Relaxed surfaces of ScBe4C2N (P21/m)

Miller indices refer to the conventional cell with roughly a = 5.3 Å, b = 3.1 Å, c = 7.9 Å, beta = 103.0°. A slab's termination, or an adsorbate's site, needn't be the most stable one. Unless it was free, the lattice is the bulk crystal's, which may come from another functional.

A (10-1) slab (24 Be, 12 C, 6 N and 6 Sc atoms), relaxed in r2SCAN:
48
Lattice="3.0897 0 0 0 8.4698 0 0 0 28.5772" pbc="T T F"
Be 2.317 5.078 7.654
Be 0.772 7.745 7.861
C 0.772 4.203 7.976
Sc 2.317 2.613 8.17
C 2.317 6.827 8.229
N 0.772 0.859 8.465
Be 0.772 5.884 8.768
Be 2.317 0.042 9.036
Be 0.772 3.974 9.84
Be 2.317 6.613 10.134
N 2.317 3.125 10.389
Sc 0.772 1.402 10.653
C 0.772 5.646 10.662
C 2.317 8.266 10.891
Be 2.317 4.724 11.188
Be 0.772 7.384 11.447
Be 2.317 2.825 12.316
Be 0.772 5.476 12.52
C 0.772 1.955 12.861
Sc 2.317 0.341 13.071
C 2.317 4.55 13.061
N 0.772 7.074 13.281
Be 0.772 3.61 13.619
Be 2.317 6.225 13.865
Be 0.772 1.738 14.712
Be 2.317 4.353 14.958
N 2.317 0.889 15.297
C 0.772 3.413 15.516
Sc 0.772 7.622 15.507
C 2.317 6.008 15.716
Be 2.317 2.487 16.057
Be 0.772 5.138 16.261
Be 2.317 0.579 17.13
Be 0.772 3.239 17.389
C 0.772 8.166 17.686
C 2.317 2.317 17.915
Sc 2.317 6.561 17.924
N 0.772 4.838 18.188
Be 0.772 1.35 18.444
Be 2.317 3.989 18.737
Be 0.772 7.921 19.541
Be 2.317 2.078 19.81
N 2.317 7.104 20.112
C 0.772 1.135 20.348
Sc 0.772 5.35 20.407
C 2.317 3.76 20.602
Be 2.317 0.218 20.717
Be 0.772 2.885 20.923

A (10-1) slab (24 Be, 12 C, 6 N and 6 Sc atoms), relaxed in r2SCAN:
48
Lattice="3.0897 0 0 0 8.4698 0 0 0 28.6082" pbc="T T F"
Be 0.772 6.204 7.736
Be 2.317 0.365 7.859
N 2.317 5.431 8.03
Sc 0.772 3.629 8.188
C 0.772 7.902 8.275
C 2.317 2.04 8.448
Be 2.317 7.018 8.837
Be 0.772 1.182 8.99
Be 2.317 5.075 9.882
Be 0.772 7.747 10.162
C 0.772 4.196 10.406
Sc 2.317 2.577 10.637
C 2.317 6.808 10.681
N 0.772 0.863 10.896
Be 0.772 5.853 11.208
Be 2.317 0.012 11.484
Be 0.772 3.976 12.286
Be 2.317 6.6 12.553
N 2.317 3.134 12.874
Sc 0.772 1.405 13.102
C 0.772 5.646 13.097
C 2.317 8.258 13.317
Be 2.317 4.725 13.639
Be 0.772 7.378 13.87
Be 2.317 2.829 14.738
Be 0.772 5.482 14.969
C 0.772 1.949 15.291
Sc 2.317 0.332 15.506
C 2.317 4.561 15.511
N 0.772 7.073 15.734
Be 0.772 3.607 16.055
Be 2.317 6.231 16.322
Be 0.772 1.725 17.124
Be 2.317 4.354 17.4
N 2.317 0.874 17.713
C 0.772 3.399 17.927
Sc 0.772 7.63 17.971
C 2.317 6.011 18.202
Be 2.317 2.46 18.446
Be 0.772 5.132 18.726
Be 2.317 0.555 19.618
Be 0.772 3.189 19.771
C 0.772 8.167 20.16
C 2.317 2.305 20.334
Sc 2.317 6.578 20.42
N 0.772 4.776 20.578
Be 0.772 1.372 20.749
Be 2.317 4.003 20.873

A (111) slab (40 Be, 20 C, 10 N and 10 Sc atoms), relaxed in r2SCAN:
80
Lattice="6.1717 0 0 0.0018 8.4742 0 0 0 26.2014" pbc="T T F"
Be 0.758 8.447 7.711
Be 3.883 8.45 7.705
Be 2.315 2.623 7.863
Be 5.408 2.629 7.889
C 2.328 7.587 7.967
N 5.396 7.656 8.076
Sc 0.794 5.935 8.204
Sc 3.826 5.931 8.184
C 0.76 1.697 8.259
C 3.875 1.702 8.277
N 5.386 4.221 8.486
C 2.334 4.296 8.457
Be 2.321 0.777 8.796
Be 5.4 0.796 8.842
Be 0.783 3.423 9.05
Be 3.859 3.421 9.01
Be 2.309 7.33 9.861
Be 5.41 7.342 9.889
Be 0.777 1.514 10.159
Be 3.856 1.518 10.164
C 0.771 6.448 10.407
N 3.861 6.493 10.424
Sc 2.301 4.787 10.646
C 2.327 0.568 10.692
C 5.389 0.561 10.687
Sc 5.417 4.81 10.677
N 3.848 3.109 10.899
C 0.781 3.164 10.914
Be 0.779 8.099 11.217
Be 3.854 8.102 11.216
Be 2.307 2.263 11.47
Be 5.414 2.271 11.491
Be 0.761 6.207 12.291
Be 3.863 6.211 12.335
Be 2.319 0.371 12.557
Be 5.394 0.376 12.555
C 5.394 5.323 12.863
N 2.322 5.376 12.893
Sc 0.751 3.663 13.086
Sc 3.875 3.685 13.115
C 0.784 7.918 13.112
C 3.844 7.904 13.09
N 2.305 1.972 13.308
C 5.405 2.025 13.338
Be 2.308 6.977 13.644
Be 5.404 6.972 13.646
Be 0.764 1.137 13.866
Be 3.865 1.141 13.91
Be 2.32 5.085 14.732
Be 5.385 5.077 14.71
Be 0.775 7.72 14.986
Be 3.85 7.723 14.985
N 0.779 4.239 15.303
C 3.845 4.184 15.287
Sc 5.381 2.538 15.525
C 2.3 6.78 15.509
C 5.409 6.787 15.514
Sc 2.326 2.561 15.555
N 0.766 0.855 15.777
C 3.856 0.9 15.794
Be 0.77 5.83 16.038
Be 3.85 5.834 16.042
Be 2.318 0.018 16.34
Be 5.389 0.005 16.312
Be 0.768 3.927 17.191
Be 3.843 3.925 17.152
Be 2.306 6.571 17.405
Be 5.398 6.552 17.359
C 2.293 3.052 17.744
N 5.412 3.127 17.715
C 0.751 5.646 17.925
C 3.867 5.651 17.943
Sc 0.801 1.417 18.017
Sc 3.833 1.413 17.997
N 5.404 8.166 18.125
C 2.3 8.235 18.235
Be 2.312 4.725 18.338
Be 5.39 4.719 18.313
Be 0.746 7.372 18.496
Be 3.87 7.375 18.491

A (001) slab (16 Be, 8 C, 4 N and 4 Sc atoms), relaxed in r2SCAN with the first 12 atoms held:
32
Lattice="3.0897 0 0 0 5.3426 0 0 0 29.0309" pbc="T T F"
Sc 2.317 0.423 11.891
Sc 0.772 3.135 11.937
C 2.317 3.999 13.311
N 0.772 1.341 13.37
Be 2.317 2.234 13.895
Be 0.772 4.88 13.875
Be 0.772 1.328 15.136
Be 2.317 4.008 15.136
C 2.317 2.209 15.748
C 0.772 4.907 15.767
Be 2.317 0.445 16.378
Be 0.772 3.108 16.378
Be 2.317 0.439 7.587
Be 0.772 3.118 7.573
C 0.772 1.339 8.042
C 2.317 4 8.026
Be 2.317 2.233 8.659
Be 0.772 4.887 8.675
Be 0.772 1.325 9.938
Be 2.317 4.017 9.963
N 2.317 2.219 10.448
C 0.772 4.9 10.516
Be 2.317 2.233 17.641
Be 0.772 4.884 17.622
N 2.317 0.434 18.147
C 0.772 3.115 18.202
Sc 0.772 1.356 19.631
Sc 2.317 3.981 19.571
C 2.317 2.226 21.036
N 0.772 4.897 21.075
Be 2.317 0.428 21.477
Be 0.772 3.133 21.457
